Relaxed point defects in AuAg4Li5Sc6In4O20 (C2/m)

Each is one defect in a periodic cell, named by the atoms that it adds and removes. Nearby atoms may have rearranged, and its site needn't be the most stable one. Unless it was free, the lattice is the bulk crystal's, which may come from another functional.

Cd in place of one In atom (Ag12Au3CdIn11Li15O60Sc18, charge -1), loosely relaxed in r2SCAN:
120
Lattice="-8.2482 7.9509 -0.0001 -8.2482 -7.9509 -0.0001 -5.479 0 11.2224" pbc="T T T"
Ag -8.249 -4.758 0.007
Ag -10.997 -3.193 0.015
Ag -13.747 -1.585 0.009
Au -11.011 0.008 0.002
Ag -13.755 1.577 0.009
Ag -2.747 1.581 0.005
Ag -10.996 3.195 0.016
Ag -5.497 3.195 0.015
Ag -8.252 4.758 0.013
O -5.392 -3.352 2.046
O -8.417 -1.591 2.04
O -16.452 -0.006 2.023
O -10.97 0.014 2.028
O -5.382 0.115 1.972
O -8.216 -4.723 2.09
O -10.976 -3.237 2.099
O -13.778 -1.596 2.098
O -2.775 -1.59 2.086
O -13.782 1.578 2.1
O -8.278 1.607 2.085
O -2.761 1.602 2.093
O -10.95 3.232 2.101
O -5.467 3.243 2.101
O -8.212 4.722 2.099
Cd -6.397 -1.608 3.073
In -9.148 -6.335 3.159
Sc -11.901 -4.783 3.159
Sc -14.654 -3.174 3.171
Sc -9.139 -3.164 3.164
In -11.891 -1.608 3.152
Sc -14.631 0.002 3.164
Sc -9.106 -0.001 3.155
Sc -3.644 -0.005 3.161
In -11.904 1.618 3.156
In -6.399 1.605 3.157
Sc -14.659 3.194 3.167
Sc -9.161 3.172 3.172
Sc -11.92 4.796 3.169
In -9.157 6.34 3.161
O -10.114 -4.721 4.328
O -12.844 -3.225 4.324
O -15.522 -1.573 4.301
O -10.019 -1.56 4.311
O -4.415 -1.562 4.341
O -18.31 0.011 4.318
O -12.834 -0.007 4.315
O -15.52 1.551 4.304
O -10.036 1.575 4.302
O -4.516 1.578 4.307
O -12.848 3.231 4.337
O -7.346 3.241 4.325
O -10.083 4.715 4.326
O -7.402 -3.314 4.354
O -7.379 0.086 4.357
Li -5.475 -0.095 5.545
Li -10.992 -6.343 5.595
Li -13.751 -4.69 5.614
Li -8.29 -4.664 5.6
Li -11.008 -3.287 5.597
Li -13.689 -1.601 5.592
Li -8.171 -1.623 5.553
Li -16.455 0.01 5.591
Li -10.856 0.002 5.568
Li -13.744 1.641 5.602
Li -8.187 1.593 5.576
Li -11.059 3.276 5.6
Li -13.813 4.705 5.586
Li -8.26 4.667 5.609
Li -11.004 6.341 5.587
O -11.882 -4.723 6.92
O -14.627 -3.244 6.924
O -9.134 -3.247 6.926
O -17.453 -1.576 6.942
O -11.964 -1.588 6.923
O -6.459 -1.588 6.914
O -14.654 0.003 6.904
O -9.16 0.001 6.903
O -3.653 -0.006 6.917
O -17.46 1.574 6.937
O -11.962 1.597 6.93
O -6.466 1.584 6.942
O -14.626 3.235 6.928
O -9.126 3.246 6.935
O -11.876 4.714 6.935
Sc -12.839 0.004 8.032
Sc -7.35 0.001 8.041
In -12.833 -6.345 8.064
Sc -10.078 -4.783 8.076
Sc -12.825 -3.176 8.07
Sc -7.331 -3.18 8.073
In -15.574 -1.616 8.064
In -10.08 -1.616 8.054
Sc -18.345 -0.004 8.057
In -15.577 1.615 8.07
In -10.079 1.621 8.061
Sc -12.825 3.178 8.079
Sc -7.327 3.174 8.081
Sc -10.074 4.779 8.077
In -12.83 6.333 8.069
O -13.76 -4.724 9.142
O -16.511 -3.225 9.149
O -11.015 -3.227 9.13
O -19.201 -1.586 9.139
O -13.695 -1.582 9.115
O -8.202 -1.587 9.121
O -19.204 1.584 9.135
O -13.698 1.582 9.127
O -8.203 1.58 9.131
O -16.516 3.227 9.146
O -11.014 3.231 9.147
O -13.772 4.725 9.146
O -16.521 0.001 9.192
O -11.027 0 9.165
O -5.535 -0.007 9.189
Ag -10.961 -3.228 11.211
Ag -13.76 -1.581 11.199
Ag -8.232 -1.581 11.218
Au -10.955 0.036 11.191
Au -5.489 -0.005 11.22
Ag -13.729 1.582 11.22

Cd in place of one In atom (Ag12Au3CdIn11Li15O60Sc18, charge +1), loosely relaxed in r2SCAN:
120
Lattice="-8.2482 7.9509 -0.0001 -8.2482 -7.9509 -0.0001 -5.479 0 11.2224" pbc="T T T"
Ag -8.263 -4.761 0.04
Ag -11.016 -3.188 0.028
Ag -13.778 -1.596 0.011
Ag -2.837 -1.557 0.039
Au -0.042 -0.022 0.021
Ag -8.174 1.547 0.023
Ag -2.723 1.601 0.006
Ag -10.964 3.092 0.01
Ag -5.494 3.225 0.007
Ag -8.254 4.738 0.033
Ag -13.758 1.527 0.056
O -5.31 0.248 1.85
O -5.38 -3.521 1.96
O -8.505 -1.637 1.976
O -11.076 -0.02 2.009
O -8.24 -4.752 2.117
O -10.976 -3.22 2.112
O -13.83 -1.633 2.104
O -16.528 -0.049 2.053
O -2.78 1.598 2.114
O -10.917 3.066 2.093
O -5.475 3.254 2.1
O -8.275 4.658 2.124
O -2.943 -1.621 2.182
O -13.807 1.527 2.15
O -8.21 1.479 2.165
Cd -6.374 -1.638 2.259
Sc -9.302 -0.066 2.964
Sc -11.875 4.568 2.976
Sc -11.9 -4.745 3.146
In -9.179 -6.363 3.2
Sc -14.687 -3.197 3.166
Sc -9.134 -3.2 3.227
In -11.951 -1.654 3.183
Sc -14.689 -0.047 3.167
Sc -3.684 0.076 3.16
In -6.339 1.608 3.166
Sc -14.71 3.149 3.208
Sc -9.138 3.096 3.227
In -9.217 6.295 3.169
In -11.964 1.546 3.264
O -10.129 -4.731 4.347
O -7.398 -3.346 4.342
O -12.879 -3.244 4.338
O -15.58 -1.639 4.311
O -10.004 -1.541 4.274
O -5.261 -1.041 4.286
O -6.604 -0.325 4.329
O -18.408 -0.067 4.331
O -12.885 -0.065 4.339
O -15.559 1.508 4.33
O -9.996 1.468 4.276
O -4.491 1.658 4.337
O -12.85 3.261 4.319
O -10.196 4.664 4.277
O -7.364 3.149 4.351
Li -7.901 -1.757 5.512
Li -11.015 -6.242 5.644
Li -11.003 -3.296 5.639
Li -13.694 -1.628 5.602
Li -10.721 -0.06 5.569
Li -11.209 3.441 5.614
Li -14.044 4.722 5.576
Li -13.66 -4.683 5.654
Li -8.278 -4.69 5.658
Li -16.421 0.055 5.653
Li -5.298 0.327 5.707
Li -13.816 1.579 5.662
Li -8.32 1.876 5.728
Li -8.084 4.724 5.684
Li -10.701 6.37 5.71
O -11.876 -4.723 6.93
O -14.62 -3.221 6.915
O -9.103 -3.248 6.931
O -17.438 -1.554 6.944
O -11.93 -1.58 6.886
O -14.652 0.034 6.886
O -3.649 0.04 6.934
O -9.111 0.057 6.865
O -17.448 1.587 6.941
O -11.965 1.649 6.9
O -14.635 3.251 6.944
O -9.073 3.275 6.932
O -11.841 4.769 6.928
O -6.48 -1.625 6.978
O -6.414 1.605 6.958
In -10.039 -1.592 8.005
Sc -12.817 0.035 7.981
Sc -7.338 0.01 8.046
In -10.066 1.656 8.034
Sc -10.059 -4.769 8.073
Sc -12.8 -3.145 8.056
In -15.556 -1.587 8.058
Sc -18.338 0.028 8.088
In -15.557 1.629 8.093
Sc -12.821 3.205 8.076
Sc -7.293 3.196 8.133
Sc -10.055 4.797 8.111
In -12.825 6.352 8.063
In -12.81 -6.313 8.164
Sc -7.322 -3.164 8.152
O -10.994 -3.197 9.085
O -19.192 -1.564 9.145
O -13.671 -1.545 9.072
O -11.005 0.023 9.084
O -13.667 1.594 9.135
O -8.19 1.601 9.129
O -11 3.249 9.138
O -13.735 -4.671 9.179
O -16.486 -3.193 9.161
O -8.213 -1.555 9.156
O -16.505 0.011 9.191
O -5.527 0.005 9.216
O -19.174 1.608 9.179
O -16.516 3.221 9.169
O -13.744 4.736 9.173
Ag -10.906 -3.385 11.117
Ag -13.878 -1.593 11.119
Au -10.9 0.137 11.076
Au -16.525 -0.002 11.205
